Relaxed structures from a DFT study of interstitial H in amorphous In-Ga-Zn oxide (In:Ga:Zn = 4:1:1)

They can include metastable forms and reference structures, such as a clean host or a free molecule. Learned potentials proposed many of the starting structures, and made any amorphous part.

A periodic cell (Ga12HIn48O102Zn12, charge +1), relaxed in r2SCAN:
175
Lattice="13.0452 0 0 0 13.0452 0 0 0 13.0452" pbc="T T T"
O 3.272 8.383 0.14
O 10.884 12.803 0.158
O 9.585 2.493 0.324
O 9.88 5.451 0.327
Ga 2.561 12.642 0.339
O 5.393 5.992 0.412
O 7.654 8.024 0.472
O 0.841 9.677 0.536
H 10.054 12.373 0.47
O 7.013 3.425 0.614
O 12.354 4.322 0.598
O 0.327 6.881 0.615
O 8.688 11.147 0.65
In 12.648 11.505 0.622
In 6.604 12.1 0.736
O 6.077 9.97 0.766
O 2.569 1.382 0.919
O 10.903 8.298 1.046
In 4.101 10.082 1.3
O 2.261 4.362 1.403
Zn 10.697 1.287 1.457
O 12.667 1.707 1.487
In 4.346 4.414 1.456
In 11.494 6.237 1.527
In 8.787 4.135 1.593
O 4.564 12.2 1.592
O 7.527 0.778 1.655
Zn 6.489 6.857 1.82
In 1.649 8.074 1.855
In 8.065 9.593 1.946
O 1.595 12.115 1.943
Ga 12.434 3.425 2.276
Ga 6.503 2.1 2.501
O 11.938 11.13 2.523
O 4.78 2.706 2.591
O 10.621 3.575 2.649
In 1.384 1.074 2.704
O 7.926 5.736 2.668
O 2.499 6.557 2.947
O 3.002 9.5 2.925
O 12.9 5.269 3.004
In 11.374 9.093 3.003
Ga 1.684 4.841 3.111
Zn 1.094 10.687 3.116
O 7.107 11.232 3.089
O 10.131 0.708 3.201
O 5.246 5.522 3.159
O 6.935 8.257 3.18
O 7.75 3.252 3.348
O 10.768 6.904 3.405
O 0.357 8.834 3.391
O 0.777 2.965 3.511
In 4.547 12.787 3.518
O 9.369 9.273 3.588
In 8.242 12.904 3.724
O 6.217 0.859 4.013
Ga 6.724 4.77 4.065
In 8.747 7.114 4.056
In 11.415 12.287 4.243
O 0.159 0.28 4.316
O 3.014 0.924 4.3
In 9.734 2.813 4.365
In 3.871 6.472 4.49
In 6.223 9.746 4.464
Zn 3.913 2.853 4.563
O 2.77 4.498 4.59
O 4.543 11.075 4.707
In 11.933 5.754 4.797
Ga 3.237 9.608 4.907
O 4.742 8.312 5.101
O 11.622 10.22 5.097
O 1.687 10.843 5.05
Zn 13.035 2.389 5.25
O 9.536 12.022 5.246
O 8.456 1.425 5.346
O 5.77 3.562 5.289
O 10.198 4.696 5.318
O 7.226 6.078 5.288
O 11.171 2.105 5.731
O 2.232 8.155 5.666
In 0.344 9.168 5.707
In 9.599 9.938 5.672
In 1.691 12.868 5.701
O 12.247 7.442 5.934
In 6.54 1.652 6.019
O 9.195 7.819 6.039
O 0.019 4.395 6.106
O 7.485 10.095 6.081
O 6.104 12.699 6.623
O 0.967 1.509 6.706
In 2.031 4.413 6.713
O 3.848 5.797 6.693
Zn 4.48 11.772 6.668
O 3.54 2.922 6.754
In 9.8 0.838 6.878
O 3.787 9.987 7.019
In 10.994 3.859 7.125
In 7.467 7.062 7.081
Ga 7.363 11.518 7.24
O 11.648 12.868 7.229
In 5.245 4.258 7.272
In 3.716 7.846 7.281
In 10.835 7.521 7.406
O 2.892 12.619 7.476
O 9.338 2.722 7.825
O 0.235 10.217 7.778
O 6.439 2.602 7.873
O 10.212 9.566 7.903
O 8.646 12.583 8
Ga 12.776 1.074 8.108
Zn 2.887 1.604 8.076
O 10.237 5.618 8.103
O 5.658 7.763 8.239
O 6.901 5.319 8.327
O 12.107 2.752 8.515
In 2.472 10.621 8.48
In 11.423 11.274 8.583
O 12.419 7.266 8.849
O 2.321 8.121 8.82
O 7.216 10.482 8.847
O 1.878 4.602 8.909
O 8.223 7.685 8.946
In 8.388 3.948 9.164
Zn 0.312 8.96 9.216
O 1.298 1.401 9.267
Ga 8.772 9.424 9.31
Zn 5.547 9.471 9.262
Ga 5.87 1.966 9.522
O 4.144 2.575 9.459
O 6.033 0.171 9.646
In 1.289 6.495 9.766
Ga 6.534 6.726 9.758
O 4.142 10.605 9.82
O 12.175 12.871 9.81
In 11.111 5.973 9.986
O 9.725 11.017 10.004
In 7.908 12.317 10.024
In 0.329 3.244 10.053
O 1.378 10.867 10.229
O 9.946 4.315 10.542
O 5.051 5.615 10.481
O 7.066 2.943 10.646
In 3.373 4.095 10.625
In 1.194 12.886 10.591
O 12.863 5.179 10.858
O 0.766 8.255 11.001
O 5.771 8.267 11.002
O 7.645 5.932 11.102
In 4.804 12.168 11.051
Zn 10.95 0.608 11.202
O 8.984 0.537 11.257
O 10.782 7.469 11.346
O 8.487 9.078 11.259
O 3.174 0.365 11.506
O 12.127 2.153 11.54
O 2.548 5.943 11.461
O 6.684 11.212 11.602
O 1.653 3.244 11.71
In 2.095 9.655 11.826
In 6.32 4.553 11.978
In 4.3 7.03 11.976
O 11.78 10.404 12.061
In 9.784 10.545 12.053
Ga 6.812 9.332 12.159
In 10.879 3.704 12.255
In 8.989 7.069 12.262
O 4.452 3.581 12.442
O 5.847 0.676 12.507
In 7.76 1.715 12.509
In 12.319 8.414 12.494
O 3.364 11.098 12.646
O 0.764 12.857 12.589
Zn 4.124 1.712 12.714
In 1.111 5.079 12.79
Zn 0.702 1.88 12.863

A periodic cell (Ga12HIn48O102Zn12, charge +1), relaxed in HSE06:
175
Lattice="13.0452 0 0 0 13.0452 0 0 0 13.0452" pbc="T T T"
O 3.275 8.388 0.128
O 10.873 12.795 0.163
O 9.584 2.497 0.317
O 9.879 5.452 0.348
Ga 2.526 12.64 0.318
O 5.389 5.988 0.417
O 7.676 8.032 0.471
O 0.83 9.672 0.538
H 10.049 12.36 0.468
O 7.04 3.443 0.58
O 12.353 4.327 0.597
O 0.338 6.873 0.622
O 8.68 11.129 0.635
In 12.634 11.493 0.619
In 6.606 12.095 0.733
O 6.076 9.966 0.761
O 2.557 1.366 0.92
O 10.944 8.275 1.064
In 4.103 10.085 1.288
O 2.28 4.397 1.408
Zn 10.686 1.286 1.457
O 12.659 1.713 1.484
In 4.358 4.409 1.452
In 11.5 6.235 1.535
In 8.787 4.131 1.597
O 4.593 12.178 1.613
O 7.517 0.772 1.659
Zn 6.51 6.856 1.816
In 1.644 8.077 1.86
O 1.567 12.121 1.924
In 8.064 9.597 1.951
Ga 12.428 3.424 2.276
Ga 6.511 2.083 2.527
O 11.922 11.121 2.512
O 4.8 2.71 2.578
O 10.613 3.548 2.649
In 1.365 1.065 2.698
O 7.93 5.729 2.681
O 3 9.509 2.905
O 12.893 5.255 3.014
O 2.472 6.577 2.98
In 11.382 9.085 2.999
Ga 1.681 4.851 3.112
Zn 1.097 10.691 3.11
O 7.131 11.22 3.104
O 10.121 0.695 3.202
O 5.244 5.518 3.164
O 6.948 8.262 3.185
O 7.752 3.251 3.348
O 10.768 6.887 3.413
O 0.356 8.842 3.387
O 0.769 2.951 3.504
In 4.551 12.776 3.522
O 9.382 9.257 3.575
In 8.249 12.892 3.731
O 6.217 0.845 4.022
Ga 6.728 4.772 4.063
In 8.753 7.114 4.057
In 11.409 12.275 4.222
O 0.153 0.257 4.308
O 3.014 0.906 4.285
In 9.744 2.805 4.371
In 3.876 6.471 4.479
In 6.226 9.739 4.466
Zn 3.907 2.86 4.553
O 2.767 4.5 4.583
O 4.55 11.065 4.702
In 11.938 5.756 4.806
Ga 3.233 9.605 4.889
O 1.694 10.848 5.042
O 4.729 8.315 5.073
O 11.621 10.215 5.095
O 9.547 12.01 5.229
Zn 13.037 2.406 5.266
O 5.774 3.549 5.282
O 10.227 4.676 5.323
O 7.244 6.069 5.295
O 8.46 1.424 5.352
O 11.165 2.111 5.746
O 2.225 8.184 5.681
In 0.343 9.178 5.702
In 9.6 9.933 5.654
In 1.689 12.866 5.684
O 12.253 7.446 5.932
In 6.546 1.643 6.02
O 9.197 7.822 6.043
O 0.041 4.405 6.106
O 7.495 10.117 6.063
O 6.103 12.7 6.629
O 0.956 1.48 6.704
In 2.04 4.441 6.717
O 3.855 5.808 6.675
Zn 4.479 11.767 6.657
O 3.525 2.948 6.765
In 9.792 0.863 6.898
O 3.792 9.98 7.03
In 10.991 3.866 7.135
In 7.484 7.037 7.09
In 5.248 4.261 7.242
Ga 7.37 11.527 7.233
In 3.708 7.851 7.277
O 11.614 12.888 7.269
In 10.854 7.535 7.402
O 2.887 12.617 7.453
O 9.336 2.744 7.848
O 0.233 10.233 7.785
O 6.4 2.598 7.853
O 10.215 9.566 7.909
O 8.632 12.606 7.998
Ga 12.77 1.081 8.109
Zn 2.872 1.613 8.077
O 10.272 5.638 8.103
O 5.65 7.752 8.232
O 6.902 5.308 8.329
O 12.122 2.767 8.509
In 2.498 10.648 8.478
In 11.423 11.275 8.582
O 2.323 8.094 8.82
O 7.224 10.49 8.834
O 1.883 4.612 8.912
O 12.425 7.274 8.854
O 8.201 7.691 8.941
In 8.393 3.96 9.191
Zn 0.354 8.949 9.199
O 1.281 1.393 9.274
Ga 8.766 9.428 9.3
Zn 5.556 9.469 9.257
Ga 5.863 1.98 9.515
O 4.133 2.568 9.482
O 6.044 0.192 9.669
In 1.297 6.491 9.781
Ga 6.521 6.729 9.757
O 4.174 10.647 9.788
O 12.175 12.851 9.825
In 11.13 5.986 9.986
O 9.717 11.021 10.001
In 7.906 12.325 10.019
In 0.328 3.249 10.055
O 1.419 10.866 10.227
O 5.047 5.617 10.493
O 7.062 2.957 10.63
In 3.371 4.093 10.635
O 9.95 4.348 10.552
In 1.184 12.873 10.584
O 12.873 5.183 10.847
O 0.77 8.259 11.009
O 5.764 8.266 11.009
In 4.81 12.179 11.047
O 7.631 5.938 11.106
Zn 10.945 0.61 11.206
O 8.487 9.074 11.249
O 8.968 0.549 11.251
O 10.78 7.444 11.37
O 3.167 0.345 11.511
O 12.109 2.174 11.531
O 2.554 5.936 11.47
O 6.68 11.213 11.597
O 1.642 3.253 11.709
In 2.077 9.654 11.847
In 6.314 4.555 11.971
In 4.301 7.025 11.986
In 9.768 10.536 12.04
O 11.752 10.38 12.094
Ga 6.816 9.334 12.156
In 10.869 3.715 12.261
In 8.983 7.052 12.259
O 4.454 3.576 12.444
O 5.856 0.671 12.517
In 7.754 1.72 12.51
In 12.32 8.399 12.497
O 0.74 12.849 12.573
Zn 4.123 1.702 12.723
O 3.344 11.095 12.659
In 1.114 5.079 12.795
Zn 0.68 1.879 12.855

A periodic cell (Ga12HIn48O102Zn12, charge +1), relaxed in r2SCAN:
175
Lattice="13.0452 0 0 0 13.0452 0 0 0 13.0452" pbc="T T T"
O 3.225 8.401 0.113
O 9.547 2.417 0.316
O 9.867 5.403 0.313
Ga 2.524 12.626 0.365
O 5.379 6.009 0.46
O 7.63 8.029 0.507
O 0.782 9.657 0.534
O 12.351 4.278 0.582
O 0.271 6.875 0.577
In 12.632 11.515 0.55
O 6.985 3.406 0.671
O 8.421 11.144 0.688
O 5.995 9.991 0.755
O 2.551 1.358 0.928
O 10.799 8.177 1.009
In 6.477 12.112 1.079
Zn 10.622 1.042 1.316
In 4.029 10.059 1.288
O 12.632 1.648 1.445
O 2.238 4.306 1.376
In 4.325 4.44 1.479
In 11.477 6.162 1.527
In 8.756 4.128 1.602
O 4.404 12.165 1.721
O 7.464 0.834 1.787
In 1.602 8.018 1.826
Zn 6.469 6.839 1.872
O 1.463 12.083 1.877
In 8.043 9.583 1.979
Ga 12.376 3.346 2.239
O 11.874 11.049 2.44
Ga 6.441 2.147 2.624
O 10.591 3.636 2.648
In 1.321 1.03 2.707
O 4.71 2.73 2.655
O 7.92 5.744 2.689
O 2.518 6.499 2.859
In 11.323 9.029 2.949
O 2.937 9.457 2.913
O 12.883 5.244 2.992
O 10.122 0.666 3.132
Ga 1.652 4.799 3.077
Zn 1.042 10.612 3.053
O 7.03 11.264 3.142
O 5.232 5.509 3.213
O 6.904 8.259 3.191
O 7.711 3.292 3.413
O 10.754 6.882 3.407
O 0.3 8.755 3.358
O 0.732 2.931 3.481
O 9.344 9.251 3.603
In 4.474 12.784 3.647
In 8.232 12.926 3.735
O 6.136 0.878 4.093
In 8.743 7.093 4.089
In 11.367 12.211 4.135
Ga 6.691 4.783 4.162
O 0.093 0.203 4.276
O 2.89 0.87 4.325
In 9.72 2.852 4.351
In 3.802 6.457 4.49
In 6.164 9.71 4.47
Zn 3.903 2.888 4.611
O 2.709 4.514 4.594
O 4.489 11.02 4.728
In 11.924 5.73 4.783
Ga 3.191 9.546 4.911
O 1.618 10.739 5.002
O 4.711 8.268 5.1
O 11.607 10.181 5.072
Zn 0.006 2.396 5.243
O 9.528 11.996 5.213
O 8.452 1.431 5.3
O 10.187 4.701 5.345
O 7.24 6.103 5.334
O 5.758 3.569 5.395
O 2.21 8.045 5.64
O 11.182 2.119 5.667
In 0.309 9.081 5.662
In 9.604 9.915 5.693
In 1.566 12.734 5.669
O 12.207 7.391 5.958
O 7.467 10.056 6.046
In 6.558 1.645 6.075
O 0.021 4.374 6.101
O 9.186 7.817 6.077
O 6.009 12.679 6.64
O 0.913 1.413 6.673
O 3.485 2.886 6.686
In 2.031 4.473 6.723
O 3.862 5.753 6.733
Zn 4.407 11.72 6.712
In 9.857 0.829 6.774
O 3.712 9.923 6.958
In 11.031 3.843 7.125
In 7.465 7.074 7.146
Ga 7.299 11.482 7.16
O 11.641 12.857 7.237
In 3.754 7.8 7.288
In 10.801 7.487 7.443
O 2.779 12.532 7.437
In 5.199 4.189 7.454
Zn 2.717 1.526 7.774
O 9.427 2.655 7.836
O 0.225 10.162 7.78
O 8.542 12.676 7.797
O 6.619 2.607 7.908
O 10.238 9.541 7.95
Ga 12.782 1.057 8.145
O 10.193 5.572 8.126
O 5.678 7.788 8.26
O 6.939 5.34 8.411
O 12.18 2.765 8.508
In 2.453 10.473 8.488
In 11.474 11.255 8.571
O 12.42 7.185 8.825
O 2.354 8.142 8.829
O 7.276 10.545 8.826
O 1.9 4.663 8.893
O 8.225 7.762 9.023
In 8.44 3.933 9.109
O 1.417 1.484 9.225
Zn 0.196 8.914 9.209
O 4.411 3.05 9.279
Zn 5.624 9.496 9.284
Ga 8.84 9.496 9.439
Ga 5.94 2.075 9.559
O 6.019 0.282 9.698
O 4.227 10.711 9.683
O 12.407 12.871 9.711
In 1.307 6.527 9.786
Ga 6.633 6.769 9.846
In 7.961 12.473 9.755
O 9.78 11.187 9.923
In 0.438 3.297 10.014
In 11.119 5.898 9.999
O 1.443 10.882 10.238
O 9.981 4.225 10.52
In 1.463 12.92 10.493
O 5.131 5.688 10.57
O 7.167 2.924 10.732
In 3.445 4.18 10.687
O 12.916 5.196 10.857
O 0.697 8.281 10.979
O 5.833 8.329 11.029
In 4.783 12.207 11.036
O 7.718 6.007 11.219
O 10.782 7.438 11.272
O 3.262 0.492 11.447
Zn 11.639 0.468 11.359
O 8.602 9.3 11.371
O 12.272 2.256 11.522
O 2.578 6.003 11.482
O 6.579 11.12 11.468
O 8.559 0.018 11.601
O 1.749 3.289 11.694
In 2.018 9.657 11.847
H 7.217 11.752 11.859
In 6.401 4.586 12.028
In 4.35 7.086 12.003
O 11.666 10.398 12.051
In 9.748 11.178 12.124
Ga 6.902 9.311 12.238
In 10.847 3.63 12.265
In 9.088 7.183 12.364
O 4.52 3.57 12.47
In 12.209 8.443 12.468
O 0.803 12.879 12.461
In 7.682 1.631 12.617
O 3.333 11.136 12.613
O 5.782 0.54 12.663
Zn 4.152 1.718 12.806
In 1.098 5.092 12.773
Zn 0.792 1.928 12.874
O 10.985 12.784 12.977

A periodic cell (Ga12HIn48O102Zn12, charge +1), relaxed in HSE06:
175
Lattice="13.0452 0 0 0 13.0452 0 0 0 13.0452" pbc="T T T"
O 3.23 8.409 0.102
O 9.546 2.411 0.298
O 9.871 5.397 0.34
Ga 2.485 12.628 0.328
O 5.38 6.009 0.471
O 7.658 8.039 0.511
O 0.773 9.648 0.531
In 12.614 11.501 0.544
O 7.015 3.423 0.64
O 12.352 4.277 0.585
O 0.284 6.865 0.582
O 8.41 11.121 0.683
O 5.992 9.972 0.775
O 2.533 1.345 0.922
O 10.835 8.154 1.022
In 6.484 12.102 1.07
Zn 10.617 1.035 1.307
In 4.026 10.071 1.279
O 12.627 1.65 1.438
O 2.256 4.338 1.378
In 4.337 4.442 1.479
In 11.488 6.159 1.532
In 8.755 4.123 1.608
O 4.435 12.15 1.733
O 7.448 0.829 1.801
In 1.599 8.022 1.825
O 1.437 12.084 1.845
Zn 6.486 6.843 1.877
In 8.035 9.586 1.992
Ga 12.366 3.339 2.241
O 11.879 11.025 2.434
In 1.3 1.013 2.7
Ga 6.44 2.129 2.662
O 4.724 2.743 2.652
O 10.573 3.588 2.651
O 7.921 5.737 2.705
O 2.485 6.516 2.882
In 11.325 9.013 2.942
O 2.929 9.466 2.892
O 12.869 5.223 3.002
Zn 1.032 10.611 3.038
O 10.117 0.606 3.111
Ga 1.644 4.805 3.074
O 5.221 5.511 3.227
O 6.916 8.263 3.207
O 7.046 11.258 3.151
O 7.703 3.296 3.418
O 10.751 6.864 3.413
O 0.293 8.746 3.352
O 0.723 2.913 3.474
O 9.355 9.235 3.592
In 4.469 12.769 3.645
In 8.241 12.911 3.733
O 6.119 0.868 4.109
In 8.747 7.091 4.096
In 11.355 12.185 4.117
Ga 6.686 4.793 4.166
O 0.08 0.166 4.259
O 2.871 0.83 4.301
In 9.707 2.876 4.373
In 3.787 6.464 4.484
In 6.164 9.708 4.476
Zn 3.911 2.924 4.61
O 2.696 4.526 4.592
O 4.493 11.01 4.722
In 11.928 5.733 4.792
Ga 3.186 9.542 4.898
O 1.612 10.727 4.988
O 4.698 8.268 5.077
O 11.6 10.166 5.072
O 9.531 11.982 5.21
O 8.452 1.429 5.288
Zn 0 2.405 5.252
O 7.26 6.096 5.345
O 5.757 3.565 5.398
O 10.209 4.699 5.359
O 2.207 8.051 5.641
In 0.308 9.075 5.64
In 1.554 12.716 5.642
O 11.168 2.131 5.67
In 9.6 9.907 5.676
O 12.214 7.389 5.962
O 7.471 10.074 6.037
In 6.56 1.632 6.072
O 0.034 4.378 6.103
O 9.186 7.82 6.086
O 6.005 12.676 6.649
O 0.885 1.372 6.665
O 3.461 2.899 6.69
In 2.035 4.493 6.73
O 3.863 5.756 6.731
Zn 4.403 11.711 6.706
In 9.847 0.854 6.778
O 3.703 9.912 6.952
In 11.037 3.85 7.137
In 7.472 7.06 7.159
Ga 7.306 11.492 7.157
In 3.751 7.802 7.283
O 11.597 12.878 7.271
In 10.815 7.498 7.443
O 2.764 12.52 7.403
In 5.195 4.184 7.451
Zn 2.678 1.507 7.731
O 9.427 2.682 7.846
O 0.219 10.179 7.791
O 8.524 12.712 7.792
O 6.598 2.601 7.884
O 10.24 9.536 7.964
O 10.227 5.588 8.134
Ga 12.771 1.055 8.154
O 5.672 7.786 8.253
O 6.952 5.337 8.423
O 12.196 2.773 8.505
In 2.467 10.475 8.482
In 11.471 11.258 8.562
O 12.425 7.191 8.831
O 2.35 8.137 8.819
O 7.289 10.567 8.828
O 1.897 4.679 8.891
O 8.201 7.777 9.024
In 8.46 3.954 9.132
O 1.42 1.483 9.223
Zn 0.222 8.906 9.196
O 4.447 3.106 9.293
Zn 5.639 9.498 9.294
Ga 8.84 9.508 9.437
Ga 5.957 2.098 9.551
O 4.256 10.755 9.635
O 6.037 0.31 9.723
In 7.972 12.49 9.742
O 12.43 12.859 9.704
In 1.319 6.53 9.797
Ga 6.635 6.778 9.856
O 9.787 11.207 9.916
In 0.451 3.304 10.01
In 11.145 5.909 10.004
O 1.492 10.881 10.239
O 9.997 4.253 10.534
In 1.47 12.913 10.476
O 5.14 5.704 10.594
O 7.186 2.938 10.72
In 3.456 4.194 10.701
O 12.935 5.2 10.85
O 0.7 8.286 10.984
O 5.837 8.334 11.044
In 4.788 12.219 11.022
O 7.715 6.014 11.231
O 10.782 7.412 11.303
Zn 11.684 0.468 11.365
O 8.601 9.319 11.361
O 3.254 0.468 11.458
O 12.274 2.274 11.514
O 2.589 6.006 11.486
O 6.546 11.125 11.504
O 8.505 13.034 11.612
O 1.755 3.305 11.687
H 7.209 11.774 11.816
In 2.007 9.655 11.861
In 6.404 4.588 12.023
In 4.361 7.089 12.02
O 11.638 10.376 12.081
In 9.735 11.178 12.12
Ga 6.913 9.322 12.25
In 10.845 3.63 12.272
In 9.087 7.163 12.372
O 0.773 12.875 12.429
O 4.528 3.569 12.475
In 12.211 8.432 12.47
In 7.674 1.63 12.625
O 3.313 11.134 12.621
O 5.786 0.547 12.676
Zn 4.153 1.712 12.822
In 1.102 5.094 12.772
Zn 0.787 1.938 12.87
O 10.98 12.773 12.959

A periodic cell (Ga12HIn48O102Zn12, charge +1), relaxed in r2SCAN:
175
Lattice="13.0452 0 0 0 13.0452 0 0 0 13.0452" pbc="T T T"
O 9.743 2.192 0.056
O 3.237 8.409 0.144
O 9.899 5.398 0.331
Ga 2.566 12.641 0.337
O 5.386 6.047 0.479
O 7.633 8.069 0.536
O 0.795 9.656 0.537
O 7.174 3.493 0.581
O 12.385 4.29 0.594
O 0.297 6.884 0.584
In 12.672 11.503 0.566
O 6.023 9.987 0.798
O 8.532 11.215 0.801
In 6.549 12.122 0.787
O 2.54 1.382 0.912
O 10.824 8.198 1.026
In 4.052 10.091 1.303
Zn 10.752 0.96 1.431
O 2.24 4.32 1.39
O 12.666 1.647 1.453
In 4.321 4.491 1.503
In 11.513 6.207 1.532
O 4.465 12.207 1.615
O 7.445 0.843 1.731
In 8.755 4.268 1.683
In 1.615 8.045 1.84
Zn 6.453 6.922 1.879
O 1.519 12.088 1.871
In 7.996 9.63 2.009
Ga 12.378 3.347 2.237
O 10.534 3.459 2.536
O 11.928 11.087 2.49
Ga 6.456 2.12 2.646
O 4.75 2.763 2.627
In 1.354 1.033 2.703
O 7.879 5.809 2.726
O 2.476 6.504 2.888
O 2.95 9.474 2.919
O 12.842 5.214 3
In 11.316 9.065 2.967
Ga 1.632 4.794 3.092
Zn 1.026 10.641 3.069
O 10.114 0.633 3.182
O 5.214 5.544 3.235
O 6.897 8.289 3.245
O 6.993 11.265 3.185
O 7.706 3.317 3.401
O 10.734 6.887 3.412
O 0.293 8.765 3.368
O 0.73 2.93 3.487
O 9.34 9.286 3.623
In 4.534 12.752 3.56
In 8.211 12.884 3.727
O 6.141 0.882 4.094
In 8.725 7.148 4.108
Ga 6.67 4.804 4.18
In 11.383 12.218 4.228
O 0.117 0.217 4.279
O 2.949 0.864 4.283
In 9.723 2.787 4.339
In 3.776 6.478 4.508
In 6.173 9.746 4.539
Zn 3.903 2.876 4.601
O 2.707 4.507 4.595
O 4.476 11.047 4.728
In 11.911 5.748 4.799
Ga 3.193 9.563 4.915
O 1.615 10.752 5.007
O 4.712 8.282 5.123
O 11.596 10.186 5.102
Zn 13.033 2.372 5.242
O 8.435 1.41 5.309
O 10.201 4.651 5.287
O 9.514 12.011 5.271
O 5.747 3.574 5.387
O 7.248 6.106 5.357
O 2.21 8.055 5.638
In 1.624 12.757 5.649
O 11.169 2.077 5.683
In 0.312 9.098 5.677
In 9.582 9.939 5.725
O 12.212 7.403 5.968
In 6.543 1.645 6.077
O 0.014 4.373 6.093
O 9.186 7.839 6.093
O 7.461 10.09 6.136
O 0.92 1.409 6.673
O 3.482 2.888 6.683
In 2.024 4.468 6.718
O 3.85 5.763 6.737
Zn 4.43 11.732 6.71
O 6.035 12.686 6.659
In 9.795 0.819 6.842
O 3.709 9.938 6.95
In 11.031 3.834 7.106
In 7.466 7.09 7.158
O 11.611 12.862 7.248
In 3.757 7.816 7.292
Ga 7.325 11.525 7.272
In 5.193 4.205 7.447
O 2.799 12.547 7.434
In 10.808 7.522 7.452
Zn 2.726 1.535 7.786
O 9.409 2.691 7.816
O 0.217 10.173 7.779
O 6.601 2.624 7.899
O 10.229 9.566 7.979
O 8.534 12.697 7.984
Ga 12.778 1.052 8.135
O 10.217 5.588 8.09
O 5.681 7.8 8.269
O 6.935 5.358 8.418
O 12.182 2.762 8.505
In 2.44 10.489 8.469
In 11.441 11.275 8.598
O 12.415 7.222 8.845
O 2.347 8.149 8.824
O 1.887 4.679 8.889
O 7.259 10.53 8.908
O 8.243 7.769 9.031
In 8.419 3.933 9.105
O 1.426 1.478 9.228
Zn 0.207 8.952 9.233
O 4.392 3.065 9.274
Zn 5.598 9.502 9.302
Ga 5.919 2.075 9.541
Ga 8.842 9.504 9.476
O 5.993 0.29 9.704
O 4.2 10.719 9.671
O 12.428 12.863 9.704
In 1.293 6.537 9.781
Ga 6.643 6.806 9.849
In 0.462 3.295 10.001
In 11.101 5.921 9.977
O 9.773 11.178 9.999
In 7.871 12.389 10.002
O 1.426 10.859 10.233
O 9.961 4.252 10.517
In 1.483 12.9 10.483
O 5.135 5.73 10.573
O 7.12 2.981 10.699
In 3.469 4.221 10.686
O 12.881 5.175 10.87
O 0.705 8.275 10.991
O 5.831 8.36 11.037
In 4.81 12.172 11.052
O 7.732 6.061 11.223
O 10.793 7.415 11.312
Zn 11.701 0.447 11.365
O 8.607 9.296 11.403
O 3.26 0.453 11.474
O 12.308 2.257 11.518
O 2.58 6.031 11.475
O 8.782 0.313 11.565
O 6.635 11.261 11.627
O 1.782 3.31 11.688
In 2.034 9.647 11.848
In 6.415 4.658 12.023
In 4.358 7.12 12.014
O 11.668 10.402 12.076
In 10.946 3.731 12.218
Ga 6.884 9.424 12.204
In 9.749 11.201 12.175
H 9.797 1.458 12.435
In 9.079 7.239 12.386
In 7.556 1.711 12.542
O 4.549 3.632 12.492
In 12.22 8.452 12.473
O 0.812 12.873 12.453
O 5.73 0.682 12.609
O 3.341 11.112 12.603
Zn 4.096 1.79 12.779
In 1.127 5.106 12.774
Zn 0.813 1.926 12.86
O 11.043 12.781 13.004
